Relaxed surfaces of Sr6Ti5O18 (P21/c)

Miller indices refer to the conventional cell with roughly a = 23.2 Å, b = 5.5 Å, c = 5.5 Å, beta = 94.9°. A slab's termination, or an adsorbate's site, needn't be the most stable one. Unless it was free, the lattice is the bulk crystal's, which may come from another functional.

A (100) slab (36 O, 12 Sr and 10 Ti atoms), relaxed in r2SCAN+U:
58
Lattice="5.5591 0 0 0 5.5351 0 0 0 36.9466" pbc="T T F"
O 2.316 0.162 7.703
O 0.463 2.929 7.703
Sr 0.077 0.692 8.624
Sr 2.702 3.459 8.624
O 3.076 0.901 8.722
O 5.263 3.668 8.722
O 1.327 2.142 10.521
O 1.452 4.909 10.521
Ti 2.793 0.696 10.694
Ti 5.546 3.463 10.694
O 4.134 2.159 10.802
O 4.205 4.926 10.802
Sr 0 0.721 12.617
O 2.598 0.778 12.629
O 0.182 3.545 12.629
Sr 2.78 3.489 12.617
O 4.21 2.12 14.453
O 4.129 4.888 14.453
Ti 2.777 0.72 14.577
Ti 0.003 3.487 14.577
O 1.425 2.192 14.697
O 1.355 4.96 14.697
Sr 0.001 0.748 16.525
O 2.944 0.769 16.525
Sr 2.779 3.516 16.525
O 5.394 3.537 16.525
O 1.353 2.112 18.358
O 1.426 4.879 18.358
Ti 2.78 0.764 18.473
Ti 0 3.532 18.473
O 4.133 2.185 18.589
O 4.206 4.952 18.589
Sr -0.001 0.78 20.421
O 2.615 0.759 20.422
O 0.165 3.527 20.422
Sr 2.78 3.548 20.421
O 4.204 2.104 22.25
O 4.135 4.871 22.25
Ti 2.782 0.809 22.369
Ti 5.556 3.576 22.369
O 1.43 2.176 22.493
O 1.349 4.944 22.493
Sr 0 0.807 24.33
O 2.961 0.751 24.318
O 5.377 3.518 24.318
Sr 2.779 3.575 24.33
O 1.354 2.137 26.144
O 1.425 4.905 26.144
Ti 2.766 0.833 26.253
Ti 0.013 3.6 26.253
O 4.107 2.154 26.425
O 4.232 4.922 26.425
O 2.484 0.628 28.225
O 0.296 3.395 28.225
Sr 5.482 0.837 28.322
Sr 2.857 3.604 28.322
O 3.243 1.367 29.243
O 5.096 4.134 29.243

A (11-2) slab (180 O, 60 Sr and 50 Ti atoms), relaxed in r2SCAN+U with the first 111 atoms held:
290
Lattice="12.4197 0 0 -5.8693 23.087 0 0 0 28.7554" pbc="T T F"
Sr -0.938 17.335 12.035
O 5.459 17.353 12.012
O 5.152 21.252 12.037
Sr -0.909 13.34 12.129
Ti 5.263 15.425 12.072
O 0.616 7.805 12.299
O 6.815 7.805 12.304
O -1.473 10.9 12.298
O 0.586 4.144 12.432
O 6.852 4.143 12.404
O 5.108 13.449 12.445
O 0.62 0.013 12.481
O 6.773 0.014 12.51
O 0.985 19.44 12.653
O 7.15 19.441 12.675
O 2.151 9.902 12.847
O 0.932 15.286 12.796
O 7.197 15.286 12.768
O 2.615 5.986 12.873
Sr 8.731 10.003 12.882
Sr 8.694 6.009 13.009
Ti 2.495 7.919 12.971
Ti 2.467 0.147 13.14
O 2.318 2.096 13.149
Sr 8.685 2.096 13.097
Ti 2.488 4.04 13.063
O 3.17 10.923 13.078
O -3.254 21.284 13.13
O 8.314 12.458 13.201
Ti -3.424 19.34 13.216
Sr 2.799 21.285 13.183
Ti -3.43 15.462 13.308
Sr 2.79 17.371 13.27
Sr 2.753 13.378 13.397
O -3.086 13.479 13.432
O -3.55 17.395 13.406
O -1.868 8.094 13.483
O 4.287 8.095 13.511
O 4.335 3.94 13.604
O 10.499 3.941 13.626
O 4.313 0.281 13.798
O 10.58 0.28 13.769
O 6.376 9.931 13.834
O -1.522 19.236 13.847
O 4.632 19.237 13.875
O 0.537 12.481 13.981
O -1.551 15.576 13.98
O 4.669 15.575 13.975
Sr -0.027 10.041 14.15
O 6.332 2.129 14.242
Sr 0.003 6.046 14.244
Ti 6.221 7.956 14.207
Sr -0.015 2.132 14.335
Ti 6.206 4.077 14.303
O 6.025 6.027 14.267
Ti 6.188 0.184 14.378
Sr 6.522 21.322 14.42
Ti 0.286 15.498 14.548
O 0.483 17.427 14.489
Sr 6.505 17.408 14.511
Ti 0.301 19.377 14.453
O 0.176 21.325 14.513
Sr 6.535 13.414 14.606
O 1.839 7.879 14.781
O 8.059 7.878 14.775
O 5.971 10.973 14.775
O 1.876 4.217 14.881
O 8.03 4.218 14.908
O 0.131 13.523 14.921
O 1.797 0.087 14.986
O 8.064 0.086 14.957
O -3.991 19.513 15.129
O 2.221 15.359 15.245
O 2.173 19.514 15.152
O 10.058 6.059 15.35
O 9.594 9.975 15.323
O 8.376 15.36 15.272
Ti 9.938 7.992 15.448
Sr 3.755 10.076 15.358
Ti 9.932 4.114 15.539
Sr 3.718 6.083 15.486
Ti 9.91 0.22 15.616
Sr 3.708 2.169 15.573
O 9.762 2.17 15.626
O -1.807 10.996 15.555
O 4.189 21.358 15.606
O 3.338 12.531 15.677
Sr -2.187 17.445 15.746
Ti 4.019 19.414 15.693
Sr -2.177 21.359 15.659
Ti 4.013 15.535 15.784
Sr -2.224 13.451 15.874
O 4.357 13.552 15.909
O 3.893 17.468 15.882
O -0.69 8.168 15.987
O 5.575 8.168 15.96
O -0.642 4.014 16.08
O 5.522 4.014 16.103
O 5.604 0.353 16.246
O 11.757 0.354 16.274
O 1.4 10.005 16.311
O 5.921 19.31 16.323
O -0.345 19.311 16.351
O 7.98 12.554 16.457
O -0.307 15.649 16.451
O 5.892 15.649 16.456
Sr 7.416 10.114 16.626
O 1.355 2.202 16.719
O 1.049 6.101 16.743
Sr 7.446 6.119 16.721
Ti 1.245 8.029 16.684
O -1.545 8.434 7.35
O 5.891 22.103 7.533
O -0.463 5.655 7.707
O -0.422 9.347 7.717
O 5.002 19.225 7.701
O -1.22 19.27 7.782
O -0.472 2.175 7.899
O 4.824 15.172 7.91
O -1.261 15.318 7.918
Ti 0.047 7.523 8.11
Ti 0.119 3.936 8.246
Ti 0.082 0.321 8.305
Sr 0.155 17.31 8.387
Sr 0.314 21.037 8.426
O 1.81 7.539 8.452
Sr 0.244 13.619 8.479
Ti 6.484 15.022 8.543
Ti 6.549 18.911 8.458
O 1.832 3.92 8.666
O 6.572 13.268 8.654
O 6.516 17.171 8.72
O 3.306 9.6 8.772
O -4.024 19.425 8.769
O 1.847 0.151 8.862
O -1.797 12.281 8.888
O 1.952 15.489 8.942
O 2.038 19.155 8.87
O 2.441 23.039 8.891
O 8.438 15.296 9.043
Sr 3.926 17.144 9.004
Sr 4.081 21.011 9.112
O 3.804 2.048 9.211
Sr -2.514 9.96 9.183
Ti -2.21 19.261 9.246
Ti 3.691 7.738 9.331
O 3.66 5.838 9.358
Sr 4.185 13.243 9.443
Ti -2.21 15.433 9.42
Ti 3.692 0.097 9.542
Ti 3.733 3.872 9.467
Sr 9.994 5.919 9.504
O -2.101 21.326 9.459
Sr 9.854 1.852 9.554
O -2.065 17.341 9.627
O 3.68 10.696 9.666
O -0.556 7.572 9.829
O -2.175 13.251 9.838
O 5.606 0.041 9.897
O -0.601 4.082 9.896
O 5.495 7.844 9.853
O 11.712 0.155 9.987
O 5.539 4.016 10.045
O 7.263 9.666 9.973
O 7.571 5.924 10.185
O 6.027 19.529 10.167
O -0.293 19.362 10.259
Sr 1.404 9.965 10.381
O 5.963 15.118 10.403
O -0.275 15.183 10.404
Ti 7.48 0.006 10.488
Ti 7.326 7.78 10.548
O 0.858 12.362 10.5
O 7.468 2.131 10.59
Sr 1.327 5.902 10.606
O 8.077 10.683 10.637
Ti 7.318 3.964 10.674
Ti 1.562 15.424 10.732
Ti 1.564 19.224 10.656
Sr -4.525 21.115 10.735
O 1.667 21.218 10.668
Sr 1.232 1.989 10.779
O 9.238 7.964 10.836
O 1.924 13.337 10.819
Sr 7.81 13.271 10.799
Sr 7.894 17.206 10.832
O 9.315 3.991 10.945
O 1.435 17.321 10.935
O 3.032 7.973 10.999
O 3.026 3.852 11.135
O 3.162 0.269 11.266
O -1.078 9.86 11.315
O 3.49 19.178 11.33
O 9.307 0.246 11.391
O 5.467 12.464 11.448
O 3.441 15.447 11.446
O -2.862 19.267 11.396
O -2.788 15.42 11.529
Sr 5.071 10.044 11.596
O 11.267 2.115 11.781
Sr 4.916 5.944 11.772
O -1.42 5.982 11.821
Ti -1.202 7.875 11.785
Ti 11.104 0.004 11.945
Sr 5.076 1.941 11.876
Ti 11.159 3.959 11.895
Ti 5.263 19.236 11.943
Sr -0.867 21.157 11.951
Sr 7.42 2.263 16.837
Ti 1.165 4.17 16.844
Ti 1.215 0.331 16.908
Sr 1.542 17.478 16.851
O 7.891 17.5 16.934
Sr 1.425 21.527 16.883
Ti -4.74 19.507 16.991
O -4.776 21.385 16.982
Sr 1.533 13.511 17.127
Ti 7.683 15.587 17.065
O 3.116 7.972 17.169
O 9.273 8.01 17.164
O 3.115 0.119 17.345
O 9.305 4.226 17.28
O 3.085 4.308 17.31
O 1.012 11.026 17.33
O 9.155 0.047 17.441
O 7.529 13.576 17.39
O 4.714 10.169 17.663
O 3.552 19.513 17.674
O -2.766 15.538 17.778
O 3.515 15.682 17.791
O -2.793 19.498 17.791
O 5.077 6.178 17.885
Ti 5.01 8.068 17.997
Sr -1.238 9.775 17.957
O 4.824 2.225 18.08
Ti 4.953 4.188 18.06
Ti -0.911 19.454 18.064
Sr -1.358 6.058 18.246
Sr 5.348 17.551 18.156
O -0.944 21.293 18.215
Sr 5.356 21.59 18.202
Ti 4.93 0.288 18.291
O -0.868 13.604 18.288
Ti -0.933 15.657 18.26
Sr 11.17 2.362 18.399
O 0.801 8.28 18.435
O 6.767 8.396 18.403
O 6.744 4.086 18.485
O 0.742 4.127 18.62
O -1.187 17.55 18.603
O 0.805 0.38 18.717
O 0.963 19.315 18.68
O 4.768 11.116 18.779
Sr 5.323 13.621 18.807
O 0.98 15.855 18.801
O 7.11 19.39 18.817
O 6.717 0.253 18.885
Sr 2.604 9.895 18.91
O 8.579 10.203 18.912
O 7.155 15.712 18.889
Sr 2.565 6.139 18.989
Sr 2.518 2.318 19.124
O 8.412 6.15 19.09
Ti 8.787 0.285 19.242
Sr -3.63 17.545 19.207
Sr -3.426 21.66 19.165
O 8.531 2.147 19.259
O 9.578 11.134 19.253
Ti 2.647 19.496 19.254
Ti 8.694 8.015 19.353
Ti 2.691 15.848 19.391
Ti 8.646 4.212 19.501
Sr 8.82 13.45 19.486
O -1.985 8.079 19.594
O -1.144 14.248 19.581
O 4.253 8.128 19.676
O 2.803 13.87 19.685
O 2.878 21.225 19.673
O 10.445 0.285 19.76
O 10.386 4.237 19.78
O 4.287 4.307 19.819
O 3.197 17.694 19.764
O 4.029 0.422 19.869
Sr 6.17 2.393 20.321
O 6.83 12.563 20.302
Sr 6.297 6.195 20.402
Sr 6.5 10.245 20.367
O 3.729 14.695 20.504
O 7.729 8.194 20.877
O 7.608 4.214 20.99

A (010) slab (72 O, 24 Sr and 20 Ti atoms), relaxed in r2SCAN+U with the first 48 atoms held:
116
Lattice="5.5351 0 0 -2.0033 23.0769 0 0 0 26.5689" pbc="T T F"
O 0.22 12.304 11.38
O 2.623 9.759 11.613
O 2.762 1.948 11.732
O 0.781 17.232 11.721
Ti 2.768 0 11.895
Sr 0.017 1.949 11.895
Ti 2.812 3.894 11.897
Sr 0.047 5.864 11.891
Ti 2.836 7.774 11.892
Sr 0.055 9.859 11.928
Sr 3.477 13.217 11.861
Ti 0.696 15.303 11.897
Sr 3.485 17.213 11.898
Ti 0.72 19.183 11.893
Sr 3.515 21.128 11.894
O 2.75 5.844 12.069
O 0.77 21.128 12.058
O 0.908 13.317 12.176
O 3.312 10.773 12.409
O 1.416 0.114 13.316
O 4.183 0.114 13.253
O 1.348 3.778 13.259
O 4.116 3.778 13.31
O 1.354 7.934 13.315
O 4.122 7.934 13.254
O -0.629 15.397 13.29
O 2.138 15.397 13.279
O -0.638 19.06 13.253
O 2.129 19.06 13.316
O 0.544 10.773 14.16
O 3.676 13.317 14.393
O -0.017 5.844 14.5
O 3.537 21.128 14.511
Sr 2.822 9.859 14.641
Ti 0 0 14.674
Sr 2.784 1.949 14.674
Ti 0.044 3.894 14.672
Sr 2.815 5.864 14.678
Ti 0.068 7.774 14.677
Sr 0.709 13.217 14.708
Ti 3.464 15.303 14.672
Sr 0.717 17.213 14.671
Ti 3.488 19.183 14.676
Sr 0.747 21.128 14.675
O -0.006 1.948 14.837
O 3.549 17.232 14.848
O -0.144 9.759 14.956
O 2.987 12.304 15.189
O 1.65 0.053 8.087
O 1.681 3.874 8.067
O 1.674 7.9 8.106
O 3.986 13.743 8.071
O 1.721 15.294 8.109
O 1.842 19.115 8.092
O 0.603 10.737 8.702
O -0.159 5.839 8.887
O 3.516 21.134 8.958
O -0.169 1.977 9.071
Ti 0.276 3.886 9.101
Sr 2.854 5.84 9.075
Ti 0.279 7.71 9.147
Sr 2.834 9.847 9.069
Sr 0.586 13.223 9.078
Ti 3.175 15.244 9.061
O 3.646 17.207 9.089
Ti 3.242 19.149 9.132
Sr 0.756 21.107 9.079
Ti -1.755 23.044 9.126
Sr 2.855 1.935 9.155
O -0.236 9.646 9.2
O 3.289 13.089 9.202
Sr 0.619 17.175 9.167
O 1.932 22.977 10.35
O 3.977 4.001 10.41
O 3.978 7.737 10.37
O -0.437 19.297 10.362
O -0.473 15.081 10.458
O 1.217 3.995 10.648
O 1.239 7.683 10.691
O 2.287 15.229 10.689
O 2.328 19.243 10.693
O -0.826 23.038 10.695
O 3.985 3.995 15.921
O 4.006 7.683 15.878
O -0.48 15.229 15.88
O -0.44 19.243 15.876
O 1.941 23.038 15.874
O 2.294 15.081 16.111
O 1.209 4.001 16.159
O 1.211 7.737 16.199
O 2.331 19.297 16.207
O -0.836 22.977 16.219
Sr 0.087 1.935 17.414
Ti 3.047 7.71 17.422
O 2.532 9.646 17.369
O 0.522 13.089 17.367
Sr 3.387 17.175 17.402
Ti 0.474 19.149 17.437
Ti 1.013 23.044 17.443
O 2.599 1.977 17.498
Ti 3.043 3.886 17.468
Sr 0.087 5.84 17.494
Sr 0.066 9.847 17.5
Sr 3.354 13.223 17.491
Ti 0.407 15.244 17.508
O 0.878 17.207 17.48
Sr 3.523 21.107 17.49
O 0.749 21.134 17.611
O 2.609 5.839 17.682
O 3.371 10.737 17.867
O 4.418 0.053 18.482
O 4.449 3.874 18.502
O 4.441 7.9 18.463
O 1.219 13.743 18.498
O -1.047 15.294 18.46
O -0.926 19.115 18.476

A (21-2) slab (180 O, 60 Sr and 50 Ti atoms), relaxed in r2SCAN+U with the first 131 atoms held:
290
Lattice="12.4197 0 0 1.574 23.2924 0 0 0 29.3506" pbc="T T F"
Sr 4.979 6.319 11.954
O 11.002 6.303 11.978
O 10.947 11.275 11.958
O 7.197 15.686 11.959
O 13.352 15.69 11.986
O 3.137 0.535 12.095
O 9.29 0.539 12.123
Ti 11.183 4.368 12.222
Sr 2.79 17.813 12.235
O 0.616 8.198 12.287
O 6.815 8.199 12.293
O 11.308 2.424 12.369
O 8.869 17.851 12.368
Sr 4.962 2.438 12.461
Ti 8.989 15.919 12.476
O 2.151 10.341 12.609
Sr 8.731 10.445 12.633
O 4.632 19.733 12.639
O 10.898 19.729 12.611
Ti 11.165 0.504 12.71
O 3.17 11.381 12.731
O 8.314 12.92 12.689
O 0.586 4.572 12.809
O 6.852 4.568 12.781
Sr 2.753 13.856 12.787
O 9.333 13.96 12.811
Ti 2.495 8.383 12.944
Sr 6.522 21.864 12.959
O 2.615 6.45 13.052
O 4.669 16.103 13.128
O 10.868 16.103 13.133
O 12.596 21.877 13.052
Sr 8.694 6.488 13.185
Ti 12.721 19.933 13.198
O 0.62 0.47 13.297
O 6.773 0.473 13.325
Ti 2.488 4.536 13.447
O 10.552 8.611 13.434
O 12.902 17.998 13.442
O 4.287 8.615 13.461
O 12.957 13.026 13.462
Sr 6.505 17.982 13.466
O 6.376 10.475 13.588
O 2.318 2.612 13.74
Sr 8.685 2.606 13.687
Ti 12.706 16.087 13.706
Ti 2.467 0.673 13.937
Sr 12.393 10.618 13.89
O 2.173 20.144 13.879
O 8.428 20.141 13.857
O 4.335 4.494 13.995
O 10.499 4.497 14.018
Sr 6.535 14.02 13.985
O 4.189 22.025 14.135
Ti 6.221 8.551 14.169
Sr 10.243 22.032 14.187
O 12.551 14.162 14.287
O 6.025 6.64 14.433
Sr 12.422 6.656 14.409
O 5.971 11.612 14.412
O 2.221 16.022 14.413
O 8.376 16.026 14.441
Ti 4.019 20.102 14.428
O 10.58 0.872 14.55
O 4.313 0.876 14.578
Ti 6.206 4.704 14.676
O 1.839 8.535 14.747
O 8.059 8.534 14.742
Sr 10.233 18.15 14.69
O 6.332 2.761 14.823
O 3.893 18.187 14.823
Sr 12.405 2.774 14.915
Ti 4.013 16.255 14.931
O 9.594 10.678 15.064
Sr 3.755 10.782 15.088
O 3.338 13.256 15.144
O 5.921 20.066 15.066
O 12.075 20.069 15.093
Ti 6.188 0.841 15.165
O 1.876 4.905 15.236
O 10.613 11.717 15.185
Sr 10.196 14.192 15.242
O 8.03 4.908 15.263
O 4.357 14.296 15.266
Ti 9.938 8.719 15.398
Sr 1.546 22.2 15.414
O 10.058 6.787 15.507
O 7.619 22.213 15.506
Sr 3.718 6.824 15.639
O 5.892 16.44 15.587
O 12.112 16.439 15.582
Ti 7.745 20.269 15.653
O 1.797 0.81 15.78
O 8.064 0.806 15.751
Ti 9.932 4.872 15.902
O 5.575 8.948 15.889
O 11.73 8.951 15.916
O 7.98 13.362 15.917
Sr 1.529 18.318 15.92
O 7.926 18.334 15.896
O 1.4 10.812 16.042
Sr 3.708 2.942 16.142
O 9.762 2.948 16.194
Ti 7.73 16.423 16.16
Sr 7.416 10.954 16.344
O 3.452 20.477 16.311
O 9.616 20.48 16.334
Ti 9.91 1.009 16.392
Sr 1.558 14.356 16.439
O 5.522 4.833 16.472
O 11.778 4.83 16.45
Ti 1.245 8.887 16.623
Sr 5.266 22.368 16.642
O 11.632 22.362 16.589
O 7.575 14.499 16.741
O 1.049 6.976 16.887
Sr 7.446 6.992 16.863
O 0.994 11.948 16.867
O 3.399 16.362 16.895
O 9.664 16.359 16.868
Ti 11.462 20.438 16.882
O 5.604 1.208 17.004
O 11.757 1.212 17.032
Ti 1.23 5.041 17.131
Sr 5.256 18.486 17.145
O 3.082 8.871 17.197
O 9.282 8.871 17.202
O 1.355 3.097 17.278
O 11.336 18.524 17.277
Sr 7.429 3.11 17.37
Ti 11.456 16.591 17.385
O 10.723 8.111 7.309
O 11.835 9.098 7.459
O 2.609 19.111 7.84
O 11.967 5.494 7.924
Ti 12.413 7.398 8.146
Sr 3.997 21.084 8.181
O 2.453 15.22 8.305
O 1.556 22.011 8.365
O 12.007 2.055 8.454
O 1.744 7.5 8.508
O 3.227 9.553 8.502
O 6.099 23.017 8.473
Sr 3.923 17.147 8.584
Ti 12.54 3.862 8.654
O 5.928 19.46 8.942
Sr 6.302 1.857 8.97
Sr 9.953 9.776 9.042
Sr 3.453 13.147 8.994
Ti 0.145 0.27 9.095
O 1.823 3.94 9.108
O 12.279 19.401 9.086
O 8.188 3.763 9.222
Ti 3.701 7.852 9.338
O 3.723 10.652 9.327
Ti 1.596 19.202 9.335
O 3.676 5.964 9.534
O 6.002 15.494 9.502
Sr 7.698 21.282 9.456
O 1.86 0.241 9.643
O 8.064 0.218 9.637
Sr 9.845 5.842 9.599
O 12.182 15.417 9.551
O 1.025 12.471 9.703
O 3.89 2.195 9.762
O 11.801 7.688 9.835
O 5.508 8.08 9.827
Ti 1.486 15.5 9.814
Ti 3.736 4.052 9.868
O 7.345 9.956 9.882
O 1.735 17.453 9.947
Sr 7.674 17.46 9.979
Ti 3.837 0.148 10.079
Sr 9.813 2.074 10.121
Sr 1.383 10.117 10.14
O 8.266 11.069 10.212
O 9.441 19.414 10.16
O 3.416 19.771 10.219
O 5.556 4.14 10.288
O 11.77 4.174 10.265
Sr 11.511 21.252 10.414
O 7.536 6.211 10.527
O 1.646 13.521 10.529
Sr 7.579 13.666 10.459
Ti 7.327 8.037 10.563
O 5.27 12.715 10.634
O 5.274 21.606 10.594
O 11.669 0.188 10.719
O 9.457 15.786 10.694
Sr 11.457 17.512 10.68
Ti 5.258 19.579 10.674
Sr 1.324 6.142 10.801
O 9.261 8.224 10.815
O 3.472 15.493 10.756
O 5.606 0.277 10.862
Ti 7.446 4.156 10.86
O 5.263 17.662 10.949
O 3.028 8.233 10.964
O 11.354 10.13 11.086
Ti 5.214 15.699 11.158
O 7.35 2.308 11.305
Ti 7.489 0.264 11.432
Sr 1.361 2.202 11.376
Sr 5.044 10.358 11.375
Sr 11.645 13.795 11.389
O 13.432 19.904 11.444
O 3.059 4.16 11.546
O 7.099 19.745 11.457
O 9.358 4.252 11.553
O 5.356 13.692 11.738
O 9.116 21.684 11.657
Ti 11.203 8.186 11.765
Sr 2.89 21.634 11.813
Ti 9.03 19.694 11.918
O 4.769 11.097 17.355
O 7.064 20.328 17.526
O 3.091 5.176 17.606
O 9.239 5.234 17.638
O 11.721 14.614 17.563
O 13.372 20.34 17.618
Ti 1.256 1.242 17.789
Sr 11.079 10.97 17.81
Sr 5.079 14.48 17.824
Ti 4.986 9.052 17.918
Sr 8.958 22.575 17.87
O 5.041 7.137 17.983
Ti 2.874 20.64 18.023
O 7.179 16.72 18.101
O 2.577 22.434 18.081
O 9.159 1.038 18.234
O 13.381 16.689 18.242
O 3.123 1.177 18.258
O 6.749 9.275 18.306
O 0.741 9.354 18.318
Sr 8.935 18.635 18.314
Sr 11.207 7.287 18.377
O 4.985 12.095 18.414
Ti 4.965 5.189 18.531
O 11.016 13.678 18.456
Sr 2.615 11.125 18.594
O 8.58 11.211 18.57
Ti 2.903 16.776 18.583
O 2.745 18.65 18.621
Ti 5.042 1.31 18.749
O 4.775 3.179 18.746
O 4.637 20.632 18.718
O 2.13 13.845 18.811
O 10.982 20.744 18.815
Sr 11.281 3.425 18.898
O 0.759 5.211 18.935
Sr 8.762 14.609 19.037
O 6.534 22.573 18.969
O 6.722 5.273 19.057
Sr 2.531 7.283 19.099
Ti 6.474 20.74 19.195
Sr 12.747 23.07 19.174
O 8.412 7.24 19.349
Ti 8.711 9.184 19.321
O 4.727 16.747 19.253
O 10.865 16.869 19.282
O 0.643 1.68 19.406
Ti 8.768 5.365 19.425
Sr 12.671 18.789 19.43
O 6.71 1.26 19.525
O 2.807 14.983 19.472
O 8.592 3.38 19.607
Sr 2.462 3.557 19.629
O 4.266 9.259 19.604
O 10.443 9.288 19.594
O 8.992 12.221 19.57
O 6.4 14.119 19.811
Ti 6.518 17.005 19.789
O 6.459 18.856 19.768
O 8.396 20.744 19.828
Ti 8.715 1.588 19.975
Sr 12.612 14.911 19.966
O 10.373 5.457 20.071
O 4.097 5.637 20.065
Sr 6.705 11.537 20.126
Sr 6.159 7.591 20.353
Ti 10.078 20.92 20.407
O 10.344 1.598 20.569
O 6.889 15.254 20.592
O 8.506 17.224 20.565
O 10.401 22.64 20.649
O 7.688 9.472 20.798
Ti 10.255 17.309 20.97
O 10.704 19.186 21.052
O 12.029 16.675 21.727
O 10.905 15.695 21.76
